Relaxed surfaces of Tm6Cu2Al (Immm)

Miller indices refer to the conventional cell with roughly a = 9.2 Å, b = 9.6 Å, c = 10.0 Å. A slab's termination, or an adsorbate's site, needn't be the most stable one. Unless it was free, the lattice is the bulk crystal's, which may come from another functional.

A (101) slab with H added as an adsorbate (8 Al, 16 Cu, 1 H and 48 Tm atoms), relaxed in r2SCAN with the first 37 atoms held:
73
Lattice="8.2808 0 0 2.7662 15.6166 0 0 0 28.7752" pbc="T T F"
Al 8.292 5.912 6.801
Cu 4.629 2.564 7.249
Cu 10.086 10.472 7.268
Tm 7.788 12.078 7.361
Tm 2.344 4.182 7.503
Tm 7.443 2.822 7.97
Tm 2.525 7.702 7.982
Tm 8.233 15.546 8.04
Tm 2.141 0.726 8.091
Tm 5.559 5.605 8.072
Tm 7.548 8.582 8.098
Tm 4.599 10.544 8.056
Tm 2.679 13.394 8.126
Al 7.944 0.333 9.733
Cu 1.352 2.707 9.722
Cu 3.388 5.675 9.716
Tm 8.546 5.691 9.679
Al 5.043 8.06 9.717
Cu 6.91 10.78 9.699
Cu 8.726 13.269 9.712
Tm 5.764 13.478 9.705
Tm 4.39 2.782 9.829
Tm 9.858 10.568 9.855
Tm 7.454 2.808 11.414
Tm 2.587 7.675 11.443
Tm 4.698 10.6 11.419
Tm 8.154 15.442 11.392
Tm 5.514 5.693 11.648
Tm 7.482 8.536 11.643
Tm 2.03 0.714 11.661
Tm 2.741 13.494 11.652
Tm 2.277 4.248 12.131
Tm 7.775 12.07 12.211
Cu 8.344 5.81 12.368
Cu 5.586 13.632 12.359
Al 4.84 2.425 13.118
Al 2.087 10.249 13.157
Cu 6.868 6.856 13.91
Cu 4.122 14.661 13.927
Tm 7.445 0.605 14.037
Tm 4.653 8.42 14.153
Tm 7.728 4.131 14.639
Tm 1.421 6.972 14.631
Tm 4.906 11.955 14.613
Tm 6.963 14.8 14.642
Tm 4.343 4.988 14.837
Tm 2.221 2.068 14.866
Tm 7.758 9.858 14.861
Tm 9.827 12.858 14.904
Tm 5.36 2.068 16.426
Tm 2.543 9.892 16.447
Cu 9.284 15.059 16.507
Cu 8.28 1.836 16.609
Al 1.887 4.607 16.573
Cu 3.54 6.989 16.555
Tm 6.676 6.974 16.596
Cu 5.585 9.977 16.559
Al 7.265 12.321 16.553
Tm 3.94 14.801 16.59
Tm 2.347 2.095 18.224
Tm 7.661 4.061 18.192
Tm 1.376 7.066 18.206
Tm 4.775 11.953 18.195
Tm 7.091 14.841 18.212
Tm 4.412 4.971 18.29
Tm 7.776 9.84 18.304
Tm 9.716 12.763 18.301
Tm 4.589 8.485 18.758
Tm 7.363 0.482 18.931
Cu 5.147 2.224 19
Cu 2.307 10.121 19.024
Al 6.92 6.749 19.471
H 8.84 14.37 19.537

A (101) slab with H added as an adsorbate (8 Al, 16 Cu, 1 H and 48 Tm atoms), relaxed in r2SCAN with the first 37 atoms held:
73
Lattice="8.2808 0 0 2.7662 15.6166 0 0 0 28.7752" pbc="T T F"
Al 8.292 5.912 6.801
Cu 4.629 2.564 7.249
Cu 10.086 10.472 7.268
Tm 7.788 12.078 7.361
Tm 2.344 4.182 7.503
Tm 7.443 2.822 7.97
Tm 2.525 7.702 7.982
Tm 8.233 15.546 8.04
Tm 2.141 0.726 8.091
Tm 5.559 5.605 8.072
Tm 7.548 8.582 8.098
Tm 4.599 10.544 8.056
Tm 2.679 13.394 8.126
Al 7.944 0.333 9.733
Cu 1.352 2.707 9.722
Cu 3.388 5.675 9.716
Tm 8.546 5.691 9.679
Al 5.043 8.06 9.717
Cu 6.91 10.78 9.699
Cu 8.726 13.269 9.712
Tm 5.764 13.478 9.705
Tm 4.39 2.782 9.829
Tm 9.858 10.568 9.855
Tm 7.454 2.808 11.414
Tm 2.587 7.675 11.443
Tm 4.698 10.6 11.419
Tm 8.154 15.442 11.392
Tm 5.514 5.693 11.648
Tm 7.482 8.536 11.643
Tm 2.03 0.714 11.661
Tm 2.741 13.494 11.652
Tm 2.277 4.248 12.131
Tm 7.775 12.07 12.211
Cu 8.344 5.81 12.368
Cu 5.586 13.632 12.359
Al 4.84 2.425 13.118
Al 2.087 10.249 13.157
Cu 6.874 6.857 13.916
Cu 4.111 14.648 13.924
Tm 7.43 0.591 14.081
Tm 4.672 8.429 14.093
Tm 7.727 4.127 14.627
Tm 1.418 6.979 14.633
Tm 4.915 11.951 14.636
Tm 6.965 14.775 14.631
Tm 2.24 2.046 14.85
Tm 4.347 5.005 14.848
Tm 7.753 9.874 14.867
Tm 9.833 12.823 14.886
Tm 5.347 2.109 16.434
Tm 2.582 9.836 16.437
Al 1.874 4.564 16.539
Cu 3.617 7.077 16.454
Cu 8.337 1.956 16.58
Tm 6.669 7.007 16.614
Cu 5.571 9.885 16.586
Al 7.283 12.33 16.58
Tm 3.927 14.804 16.579
Cu 9.218 14.97 16.563
Tm 2.33 2.122 18.226
Tm 7.639 4.119 18.164
Tm 4.792 11.897 18.198
Tm 9.763 12.747 18.241
Tm 7.004 14.893 18.155
Tm 1.493 6.965 18.28
Tm 7.842 9.782 18.303
Tm 4.347 5.006 18.367
Tm 7.395 0.617 18.879
Tm 4.521 8.321 18.87
Cu 5.107 2.233 19.016
Cu 2.378 10.143 19.013
H 3.303 6.586 19.485
Al 7.021 6.811 19.491

A (101) slab with CH3 added as an adsorbate (8 Al, 1 C, 16 Cu, 3 H and 48 Tm atoms), relaxed in r2SCAN with the first 37 atoms held:
76
Lattice="8.2808 0 0 2.7662 15.6166 0 0 0 28.7752" pbc="T T F"
Al 8.292 5.912 6.801
Cu 4.629 2.564 7.249
Cu 10.086 10.472 7.268
Tm 7.788 12.078 7.361
Tm 2.344 4.182 7.503
Tm 7.443 2.822 7.97
Tm 2.525 7.702 7.982
Tm 8.233 15.546 8.04
Tm 2.141 0.726 8.091
Tm 5.559 5.605 8.072
Tm 7.548 8.582 8.098
Tm 4.599 10.544 8.056
Tm 2.679 13.394 8.126
Al 7.944 0.333 9.733
Cu 1.352 2.707 9.722
Cu 3.388 5.675 9.716
Tm 8.546 5.691 9.679
Al 5.043 8.06 9.717
Cu 6.91 10.78 9.699
Cu 8.726 13.269 9.712
Tm 5.764 13.478 9.705
Tm 4.39 2.782 9.829
Tm 9.858 10.568 9.855
Tm 7.454 2.808 11.414
Tm 2.587 7.675 11.443
Tm 4.698 10.6 11.419
Tm 8.154 15.442 11.392
Tm 5.514 5.693 11.648
Tm 7.482 8.536 11.643
Tm 2.03 0.714 11.661
Tm 2.741 13.494 11.652
Tm 2.277 4.248 12.131
Tm 7.775 12.07 12.211
Cu 8.344 5.81 12.368
Cu 5.586 13.632 12.359
Al 4.84 2.425 13.118
Al 2.087 10.249 13.157
Cu 6.871 6.86 13.91
Cu 4.116 14.654 13.921
Tm 7.432 0.59 14.029
Tm 4.656 8.423 14.153
Tm 7.736 4.122 14.647
Tm 1.42 6.978 14.632
Tm 4.902 11.963 14.627
Tm 6.958 14.795 14.628
Tm 4.342 5.001 14.823
Tm 2.23 2.067 14.872
Tm 7.757 9.867 14.87
Tm 9.82 12.849 14.897
Tm 5.387 2.108 16.416
Tm 2.549 9.891 16.45
Cu 8.27 1.861 16.494
Al 1.908 4.615 16.573
Cu 3.553 6.977 16.567
Tm 6.678 6.958 16.6
Cu 5.587 9.969 16.563
Al 7.268 12.344 16.563
Tm 3.925 14.815 16.578
Cu 9.268 15.045 16.58
Tm 1.383 7.064 18.207
Tm 4.792 11.948 18.198
Tm 7.015 14.93 18.156
Tm 2.26 2.145 18.291
Tm 7.756 4.044 18.273
Tm 4.452 4.921 18.277
Tm 7.78 9.848 18.301
Tm 9.747 12.767 18.261
Tm 4.608 8.472 18.752
Tm 7.508 0.723 18.913
Cu 5.07 2.139 18.985
Cu 2.32 10.107 19.026
Al 6.936 6.718 19.481
C 0.585 2.52 20.224
H 1.615 2.504 20.635
H 8.51 3.508 20.579
H 8.345 1.84 20.928

A (101) slab with CH3 added as an adsorbate (8 Al, 1 C, 16 Cu, 3 H and 48 Tm atoms), relaxed in r2SCAN with the first 37 atoms held:
76
Lattice="8.2808 0 0 2.7662 15.6166 0 0 0 28.7752" pbc="T T F"
Al 8.292 5.912 6.801
Cu 4.629 2.564 7.249
Cu 10.086 10.472 7.268
Tm 7.788 12.078 7.361
Tm 2.344 4.182 7.503
Tm 7.443 2.822 7.97
Tm 2.525 7.702 7.982
Tm 8.233 15.546 8.04
Tm 2.141 0.726 8.091
Tm 5.559 5.605 8.072
Tm 7.548 8.582 8.098
Tm 4.599 10.544 8.056
Tm 2.679 13.394 8.126
Al 7.944 0.333 9.733
Cu 1.352 2.707 9.722
Cu 3.388 5.675 9.716
Tm 8.546 5.691 9.679
Al 5.043 8.06 9.717
Cu 6.91 10.78 9.699
Cu 8.726 13.269 9.712
Tm 5.764 13.478 9.705
Tm 4.39 2.782 9.829
Tm 9.858 10.568 9.855
Tm 7.454 2.808 11.414
Tm 2.587 7.675 11.443
Tm 4.698 10.6 11.419
Tm 8.154 15.442 11.392
Tm 5.514 5.693 11.648
Tm 7.482 8.536 11.643
Tm 2.03 0.714 11.661
Tm 2.741 13.494 11.652
Tm 2.277 4.248 12.131
Tm 7.775 12.07 12.211
Cu 8.344 5.81 12.368
Cu 5.586 13.632 12.359
Al 4.84 2.425 13.118
Al 2.087 10.249 13.157
Cu 6.871 6.86 13.913
Cu 4.111 14.654 13.923
Tm 7.428 0.601 14.08
Tm 4.669 8.436 14.097
Tm 7.724 4.137 14.626
Tm 1.411 6.991 14.63
Tm 4.91 11.961 14.634
Tm 6.96 14.79 14.631
Tm 4.343 5.014 14.847
Tm 2.233 2.063 14.851
Tm 7.748 9.886 14.868
Tm 9.827 12.834 14.886
Tm 5.337 2.127 16.438
Tm 2.581 9.852 16.436
Al 1.874 4.592 16.545
Cu 3.598 7.077 16.471
Cu 8.311 1.949 16.581
Tm 6.664 7.024 16.611
Cu 5.566 9.9 16.583
Al 7.277 12.349 16.579
Tm 3.92 14.821 16.578
Cu 9.222 14.999 16.565
Tm 2.317 2.145 18.221
Tm 7.627 4.144 18.152
Tm 4.789 11.912 18.197
Tm 9.757 12.776 18.243
Tm 6.994 14.915 18.158
Tm 1.492 6.983 18.292
Tm 7.839 9.803 18.299
Tm 4.319 5.034 18.386
Tm 7.378 0.648 18.882
Tm 4.515 8.331 18.869
Cu 5.085 2.264 19.023
Cu 2.379 10.173 19.005
Al 7.038 6.841 19.483
C 3.216 6.522 20.225
H 2.156 6.527 20.553
H 3.573 5.573 20.666
H 3.67 7.258 20.917

A (101) slab (8 Al, 16 Cu and 48 Tm atoms), relaxed in r2SCAN with the first 37 atoms held:
72
Lattice="8.2808 0 0 2.7662 15.6166 0 0 0 28.7752" pbc="T T F"
Al 8.292 5.912 6.801
Cu 4.629 2.564 7.249
Cu 10.086 10.472 7.268
Tm 7.788 12.078 7.361
Tm 2.344 4.182 7.503
Tm 7.443 2.822 7.97
Tm 2.525 7.702 7.982
Tm 8.233 15.546 8.04
Tm 2.141 0.726 8.091
Tm 5.559 5.605 8.072
Tm 7.548 8.582 8.098
Tm 4.599 10.544 8.056
Tm 2.679 13.394 8.126
Al 7.944 0.333 9.733
Cu 1.352 2.707 9.722
Cu 3.388 5.675 9.716
Tm 8.546 5.691 9.679
Al 5.043 8.06 9.717
Cu 6.91 10.78 9.699
Cu 8.726 13.269 9.712
Tm 5.764 13.478 9.705
Tm 4.39 2.782 9.829
Tm 9.858 10.568 9.855
Tm 7.454 2.808 11.414
Tm 2.587 7.675 11.443
Tm 4.698 10.6 11.419
Tm 8.154 15.442 11.392
Tm 5.514 5.693 11.648
Tm 7.482 8.536 11.643
Tm 2.03 0.714 11.661
Tm 2.741 13.494 11.652
Tm 2.277 4.248 12.131
Tm 7.775 12.07 12.211
Cu 8.344 5.81 12.368
Cu 5.586 13.632 12.359
Al 4.84 2.425 13.118
Al 2.087 10.249 13.157
Cu 6.861 6.86 13.904
Cu 4.108 14.657 13.917
Tm 7.429 0.599 14.065
Tm 4.643 8.418 14.147
Tm 7.719 4.134 14.633
Tm 1.407 6.975 14.626
Tm 4.893 11.956 14.614
Tm 6.951 14.792 14.625
Tm 4.332 4.992 14.832
Tm 2.222 2.067 14.856
Tm 7.748 9.86 14.861
Tm 9.817 12.844 14.883
Tm 5.344 2.096 16.415
Tm 2.531 9.885 16.444
Al 7.257 12.332 16.543
Cu 8.301 1.892 16.569
Al 1.874 4.605 16.556
Cu 3.526 6.98 16.556
Tm 6.652 6.974 16.594
Cu 5.571 9.966 16.551
Tm 3.93 14.802 16.571
Cu 9.24 15.007 16.56
Tm 2.324 2.117 18.214
Tm 7.65 4.083 18.176
Tm 1.356 7.058 18.201
Tm 4.779 11.941 18.185
Tm 9.736 12.736 18.233
Tm 7.015 14.886 18.153
Tm 4.391 4.957 18.29
Tm 7.757 9.842 18.302
Tm 4.575 8.48 18.76
Tm 7.418 0.581 18.912
Cu 5.123 2.194 19
Cu 2.294 10.1 19.023
Al 6.908 6.755 19.472

A (100) slab (4 Al, 8 Cu and 24 Tm atoms), relaxed in r2SCAN with the first 18 atoms held:
36
Lattice="9.5645 0 0 0 9.9451 0 0 0 22.6798" pbc="T T F"
Al 0 0 10.45
Cu 4.782 1.199 10.45
Tm 1.845 2.591 10.45
Tm 7.72 2.591 10.45
Al 0 4.973 10.45
Cu 3.2 4.973 10.45
Cu 6.364 4.973 10.45
Tm 1.845 7.354 10.45
Tm 7.72 7.354 10.45
Cu 4.782 8.746 10.45
Tm 4.782 3.238 12.23
Tm 4.782 6.708 12.23
Tm 3.038 0 12.455
Tm 6.526 0 12.455
Tm 1.744 4.973 13.025
Tm 7.82 4.973 13.025
Tm 0 1.735 13.25
Tm 0 8.21 13.25
Tm 0 1.749 7.768
Tm 0 8.196 7.768
Tm 1.736 4.973 8.023
Tm 7.828 4.973 8.023
Tm 2.946 0 8.642
Tm 6.619 0 8.642
Tm 4.782 3.236 8.694
Tm 4.782 6.709 8.694
Al 4.782 4.973 14.744
Cu 1.481 0 14.886
Cu 8.083 0 14.886
Al 4.782 0 15.049
Cu 0 3.768 15.011
Cu 0 6.177 15.011
Tm 2.889 2.48 15.071
Tm 6.676 2.48 15.071
Tm 2.889 7.465 15.071
Tm 6.676 7.465 15.071

A (100) slab (4 Al, 8 Cu and 24 Tm atoms), relaxed in r2SCAN with the first 18 atoms held:
36
Lattice="9.5645 0 0 0 9.9451 0 0 0 22.6798" pbc="T T F"
Tm 0 1.749 6.518
Tm 0 8.196 6.518
Tm 1.736 4.973 6.773
Tm 7.828 4.973 6.773
Tm 2.946 0 7.392
Tm 6.619 0 7.392
Tm 4.782 3.236 7.444
Tm 4.782 6.709 7.444
Al 0 0 9.2
Cu 4.782 1.199 9.2
Tm 1.845 2.591 9.2
Tm 7.72 2.591 9.2
Al 0 4.973 9.2
Cu 3.2 4.973 9.2
Cu 6.364 4.973 9.2
Tm 1.845 7.354 9.2
Tm 7.72 7.354 9.2
Cu 4.782 8.746 9.2
Tm 4.782 3.19 11.015
Tm 4.782 6.755 11.015
Tm 3.005 0 11.237
Tm 6.56 0 11.237
Tm 1.734 4.973 11.779
Tm 7.83 4.973 11.779
Tm 0 1.807 11.932
Tm 0 8.138 11.932
Al 4.782 4.973 13.492
Cu 1.296 0 13.635
Cu 8.269 0 13.635
Al 4.782 0 13.786
Tm 2.848 2.445 13.824
Tm 6.716 2.445 13.824
Cu 0 3.762 13.765
Cu 0 6.183 13.765
Tm 2.848 7.5 13.824
Tm 6.716 7.5 13.824

A (100) slab (4 Al, 8 Cu and 24 Tm atoms), relaxed in r2SCAN with the first 18 atoms held:
36
Lattice="9.5645 0 0 0 9.9451 0 0 0 22.6798" pbc="T T F"
Al 4.782 0 6.381
Tm 2.889 2.48 6.359
Tm 6.676 2.48 6.359
Cu 0 3.768 6.419
Cu 0 6.177 6.419
Tm 2.889 7.465 6.359
Tm 6.676 7.465 6.359
Cu 1.481 0 6.544
Cu 8.083 0 6.544
Al 4.782 4.973 6.686
Tm 0 1.735 8.18
Tm 0 8.21 8.18
Tm 1.744 4.973 8.405
Tm 7.82 4.973 8.405
Tm 3.038 0 8.975
Tm 6.526 0 8.975
Tm 4.782 3.238 9.2
Tm 4.782 6.708 9.2
Tm 1.827 2.608 10.945
Tm 7.737 2.608 10.945
Al 0 4.973 10.918
Tm 1.827 7.337 10.945
Tm 7.737 7.337 10.945
Al 0 0 11.01
Cu 4.782 1.22 11.017
Cu 4.782 8.725 11.017
Cu 3.252 4.973 11.051
Cu 6.312 4.973 11.051
Tm 2.919 0 12.749
Tm 6.646 0 12.749
Tm 4.782 3.232 12.771
Tm 4.782 6.713 12.771
Tm 1.718 4.973 13.378
Tm 7.847 4.973 13.378
Tm 0 1.76 13.654
Tm 0 8.185 13.654

A (100) slab with H added as an adsorbate (4 Al, 8 Cu, 1 H and 24 Tm atoms), relaxed in r2SCAN with the first 18 atoms held:
37
Lattice="9.5645 0 0 0 9.9451 0 0 0 22.6798" pbc="T T F"
Al 4.782 0 6.381
Tm 2.889 2.48 6.359
Tm 6.676 2.48 6.359
Cu 0 3.768 6.419
Cu 0 6.177 6.419
Tm 2.889 7.465 6.359
Tm 6.676 7.465 6.359
Cu 1.481 0 6.544
Cu 8.083 0 6.544
Al 4.782 4.973 6.686
Tm 0 1.735 8.18
Tm 0 8.21 8.18
Tm 1.744 4.973 8.405
Tm 7.82 4.973 8.405
Tm 3.038 0 8.975
Tm 6.526 0 8.975
Tm 4.782 3.238 9.2
Tm 4.782 6.708 9.2
Tm 1.829 2.61 10.941
Tm 7.727 2.617 10.947
Al 0.006 4.973 10.913
Tm 1.829 7.335 10.941
Tm 7.727 7.328 10.947
Al 9.55 0 11.007
Cu 4.795 1.217 11.02
Cu 3.267 4.973 11.049
Cu 4.795 8.728 11.02
Cu 6.296 4.973 11.059
Tm 2.927 0 12.749
Tm 6.68 0 12.786
Tm 4.776 3.221 12.774
Tm 4.776 6.724 12.774
Tm 1.727 4.973 13.378
Tm 7.852 4.973 13.375
Tm 9.545 1.724 13.654
Tm 9.545 8.221 13.654
H 8.336 0 14.263

A (100) slab with H added as an adsorbate (4 Al, 8 Cu, 1 H and 24 Tm atoms), relaxed in r2SCAN with the first 18 atoms held:
37
Lattice="9.5645 0 0 0 9.9451 0 0 0 22.6798" pbc="T T F"
Al 4.782 0 6.381
Tm 2.889 2.48 6.359
Tm 6.676 2.48 6.359
Cu 0 3.768 6.419
Cu 0 6.177 6.419
Tm 2.889 7.465 6.359
Tm 6.676 7.465 6.359
Cu 1.481 0 6.544
Cu 8.083 0 6.544
Al 4.782 4.973 6.686
Tm 0 1.735 8.18
Tm 0 8.21 8.18
Tm 1.744 4.973 8.405
Tm 7.82 4.973 8.405
Tm 3.038 0 8.975
Tm 6.526 0 8.975
Tm 4.782 3.238 9.2
Tm 4.782 6.708 9.2
Cu 4.782 1.2 10.928
Tm 1.843 2.59 10.942
Tm 7.721 2.59 10.942
Al 0 4.969 10.916
Tm 1.852 7.349 10.981
Tm 7.712 7.349 10.981
Cu 4.782 8.716 11.046
Al 0 9.937 11.002
Cu 3.295 4.958 11.069
Cu 6.27 4.958 11.069
Tm 4.782 6.679 12.792
Tm 3.057 0.071 12.886
Tm 6.508 0.071 12.886
Tm 4.782 3.08 12.851
Tm 1.724 4.935 13.374
Tm 7.84 4.935 13.374
Tm 0 1.724 13.616
Tm 0 8.191 13.663
H 4.782 1.065 13.923

A (100) slab with CH3 added as an adsorbate (4 Al, 1 C, 8 Cu, 3 H and 24 Tm atoms), relaxed in r2SCAN with the first 18 atoms held:
40
Lattice="9.5645 0 0 0 9.9451 0 0 0 22.6798" pbc="T T F"
Al 4.782 0 6.381
Tm 2.889 2.48 6.359
Tm 6.676 2.48 6.359
Cu 0 3.768 6.419
Cu 0 6.177 6.419
Tm 2.889 7.465 6.359
Tm 6.676 7.465 6.359
Cu 1.481 0 6.544
Cu 8.083 0 6.544
Al 4.782 4.973 6.686
Tm 0 1.735 8.18
Tm 0 8.21 8.18
Tm 1.744 4.973 8.405
Tm 7.82 4.973 8.405
Tm 3.038 0 8.975
Tm 6.526 0 8.975
Tm 4.782 3.238 9.2
Tm 4.782 6.708 9.2
Tm 1.837 2.625 10.936
Al 9.56 4.974 10.919
Tm 1.84 7.32 10.935
Al 9.557 0 11.021
Cu 4.819 1.22 11.024
Tm 7.726 2.613 10.96
Tm 7.725 7.333 10.959
Cu 4.816 8.726 11.022
Cu 3.292 4.973 11.056
Cu 6.295 4.973 11.067
Tm 2.938 0 12.728
Tm 4.78 3.223 12.784
Tm 4.778 6.727 12.785
Tm 6.692 9.942 12.8
Tm 1.724 4.973 13.387
Tm 7.855 4.975 13.392
Tm 9.542 1.737 13.643
Tm 9.546 8.213 13.642
C 8.165 9.944 15.041
H 7.078 9.879 15.246
H 8.436 0.882 15.653
H 8.542 9.123 15.683

A (111) slab (8 Al, 16 Cu and 48 Tm atoms), relaxed in r2SCAN:
72
Lattice="13.2433 0 0 6.3357 11.9444 0 0 0 25.3841" pbc="T T F"
Tm 5.3 4.745 7.933
Cu 6.828 7.035 8.029
Cu 12.235 8.807 8.009
Tm 13.119 2.628 8.165
Tm 11.156 11.408 8.257
Tm 17.832 11.406 8.369
Al 10.061 2.18 8.506
Tm 9.311 8.407 8.485
Tm 14.518 10.491 8.466
Tm 11.968 6.091 8.693
Al 3.459 2.267 8.765
Tm 8.709 4.951 8.799
Tm 17.232 7.992 8.78
Tm 15.338 5.144 8.998
Cu 6.603 9.222 9.072
Tm 7.002 1.981 9.214
Cu 14.281 7.694 9.346
Tm 7.912 11.696 9.367
Cu 12.415 1.05 10.32
Cu 13.203 11.442 10.547
Tm 6.504 6.813 10.747
Tm 12.011 9.004 10.675
Tm 11.374 3.595 10.906
Tm 9.543 0.59 11.113
Tm 4.8 3.756 11.099
Tm 1.495 2.658 11.211
Al 3.452 6.41 11.336
Al 10.068 6.433 11.307
Tm 5.444 10.216 11.367
Tm 4.259 0.349 11.507
Tm 15.402 9.118 11.462
Tm 8.762 9.292 11.73
Tm 13.626 6.088 11.895
Cu 6.914 1.465 11.966
Tm 8.146 3.89 12.103
Cu 7.771 11.782 12.231
Cu 5.759 5.255 13.153
Tm 12.291 1.202 13.281
Cu 13.523 3.628 13.419
Tm 13.147 10.949 13.489
Tm 4.767 7.745 13.654
Tm 2.934 4.743 13.877
Tm 11.371 7.919 13.922
Tm 8.085 6.821 14.017
Al 10.077 10.628 14.048
Al 16.704 10.605 14.077
Tm 5.698 2.435 14.173
Tm 2.393 1.337 14.285
Tm 10.894 4.503 14.271
Tm 9.063 1.497 14.478
Tm 7.026 10.224 14.637
Tm 14.762 8.033 14.709
Cu 13.57 5.595 14.837
Cu 8.021 4.042 15.064
Tm 5.617 5.341 16.017
Cu 12.491 9.343 16.038
Tm 13.435 3.112 16.17
Cu 6.926 7.815 16.312
Tm 11.434 11.893 16.386
Tm 11.728 0.141 16.585
Al 3.734 2.825 16.619
Tm 9.541 9.045 16.604
Tm 14.804 10.946 16.691
Al 10.376 2.913 16.878
Tm 12.255 6.546 16.918
Tm 17.462 8.63 16.899
Tm 8.941 5.631 17.015
Tm 15.617 5.629 17.127
Tm 7.318 2.465 17.219
Cu 14.537 8.23 17.375
Cu 6.701 10.002 17.355
Tm 1.894 0.348 17.451

A (111) slab with H added as an adsorbate (8 Al, 16 Cu, 1 H and 48 Tm atoms), relaxed in r2SCAN with the first 36 atoms held:
73
Lattice="13.2433 0 0 6.3357 11.9444 0 0 0 25.3841" pbc="T T F"
Tm 5.3 4.745 6.683
Cu 6.828 7.035 6.779
Cu 12.235 8.807 6.759
Tm 13.119 2.628 6.915
Tm 11.156 11.408 7.007
Tm 17.832 11.406 7.119
Tm 9.311 8.407 7.235
Tm 14.518 10.491 7.216
Al 10.061 2.18 7.256
Tm 11.968 6.091 7.443
Al 3.459 2.267 7.515
Tm 8.709 4.951 7.549
Tm 17.232 7.992 7.53
Tm 15.338 5.144 7.748
Cu 6.603 9.222 7.822
Tm 7.002 1.981 7.964
Cu 14.281 7.694 8.096
Tm 7.912 11.696 8.117
Cu 12.415 1.05 9.07
Cu 13.203 11.442 9.297
Tm 12.011 9.004 9.425
Tm 6.504 6.813 9.497
Tm 11.374 3.595 9.656
Tm 4.8 3.756 9.849
Tm 9.543 0.59 9.863
Tm 1.495 2.658 9.961
Al 3.452 6.41 10.086
Al 10.068 6.433 10.057
Tm 5.444 10.216 10.117
Tm 15.402 9.118 10.212
Tm 4.259 0.349 10.257
Tm 8.762 9.292 10.48
Tm 13.626 6.088 10.645
Cu 6.914 1.465 10.716
Tm 8.146 3.89 10.853
Cu 7.771 11.782 10.981
Cu 5.761 5.249 11.919
Tm 12.298 1.201 12.034
Cu 13.523 3.627 12.17
Tm 13.135 10.964 12.267
Tm 4.766 7.746 12.405
Tm 2.938 4.739 12.626
Tm 11.358 7.912 12.649
Tm 8.078 6.816 12.771
Al 10.091 10.633 12.82
Al 16.692 10.599 12.83
Tm 5.704 2.425 12.931
Tm 2.401 1.337 13.039
Tm 10.89 4.504 13.02
Tm 9.081 1.504 13.202
Tm 7.028 10.225 13.392
Tm 14.752 8.032 13.452
Cu 13.574 5.585 13.591
Cu 8.006 4.042 13.805
Cu 12.437 9.364 14.727
Tm 5.605 5.34 14.779
Tm 13.422 3.101 14.923
Cu 6.912 7.814 15.06
Tm 11.436 11.922 15.217
Tm 11.691 0.128 15.334
Al 3.71 2.824 15.383
Tm 9.536 9.035 15.353
Tm 14.692 11.002 15.471
Al 10.378 2.897 15.63
Tm 12.251 6.566 15.647
Tm 17.431 8.643 15.633
Tm 8.935 5.617 15.767
Tm 15.594 5.634 15.874
Tm 7.363 2.4 15.955
Cu 14.51 8.258 16.104
Cu 6.676 9.994 16.105
Tm 1.864 0.336 16.206
H 6.866 0.342 16.539

A (111) slab with H added as an adsorbate (8 Al, 16 Cu, 1 H and 48 Tm atoms), relaxed in r2SCAN with the first 36 atoms held:
73
Lattice="13.2433 0 0 6.3357 11.9444 0 0 0 25.3841" pbc="T T F"
Tm 5.3 4.745 6.683
Cu 6.828 7.035 6.779
Cu 12.235 8.807 6.759
Tm 13.119 2.628 6.915
Tm 11.156 11.408 7.007
Tm 17.832 11.406 7.119
Tm 9.311 8.407 7.235
Tm 14.518 10.491 7.216
Al 10.061 2.18 7.256
Tm 11.968 6.091 7.443
Al 3.459 2.267 7.515
Tm 8.709 4.951 7.549
Tm 17.232 7.992 7.53
Tm 15.338 5.144 7.748
Cu 6.603 9.222 7.822
Tm 7.002 1.981 7.964
Cu 14.281 7.694 8.096
Tm 7.912 11.696 8.117
Cu 12.415 1.05 9.07
Cu 13.203 11.442 9.297
Tm 12.011 9.004 9.425
Tm 6.504 6.813 9.497
Tm 11.374 3.595 9.656
Tm 4.8 3.756 9.849
Tm 9.543 0.59 9.863
Tm 1.495 2.658 9.961
Al 3.452 6.41 10.086
Al 10.068 6.433 10.057
Tm 5.444 10.216 10.117
Tm 15.402 9.118 10.212
Tm 4.259 0.349 10.257
Tm 8.762 9.292 10.48
Tm 13.626 6.088 10.645
Cu 6.914 1.465 10.716
Tm 8.146 3.89 10.853
Cu 7.771 11.782 10.981
Cu 5.757 5.252 11.907
Tm 12.302 1.211 12.03
Cu 13.52 3.641 12.164
Tm 13.143 10.954 12.244
Tm 4.774 7.737 12.406
Tm 2.936 4.741 12.63
Tm 11.376 7.916 12.662
Tm 8.088 6.818 12.765
Al 10.079 10.622 12.798
Al 16.706 10.608 12.837
Tm 5.697 2.435 12.921
Tm 2.395 1.334 13.038
Tm 10.899 4.496 13.01
Tm 9.068 1.507 13.221
Tm 14.768 8.039 13.448
Tm 7.024 10.225 13.393
Cu 13.582 5.602 13.597
Cu 8.013 4.037 13.812
Tm 5.611 5.343 14.77
Cu 12.479 9.348 14.782
Tm 13.453 3.122 14.929
Cu 6.923 7.801 15.062
Tm 11.417 11.905 15.144
Tm 11.711 0.154 15.343
Tm 9.555 9.033 15.346
Al 3.719 2.841 15.373
Tm 14.816 10.969 15.445
Al 10.395 2.92 15.632
Tm 17.453 8.73 15.61
Tm 12.225 6.512 15.665
Tm 8.931 5.625 15.761
Tm 15.605 5.67 15.874
Tm 7.323 2.456 15.964
Cu 14.448 8.237 16.08
Cu 6.777 9.974 16.087
Tm 1.895 0.344 16.206
H 16.766 10.679 16.359
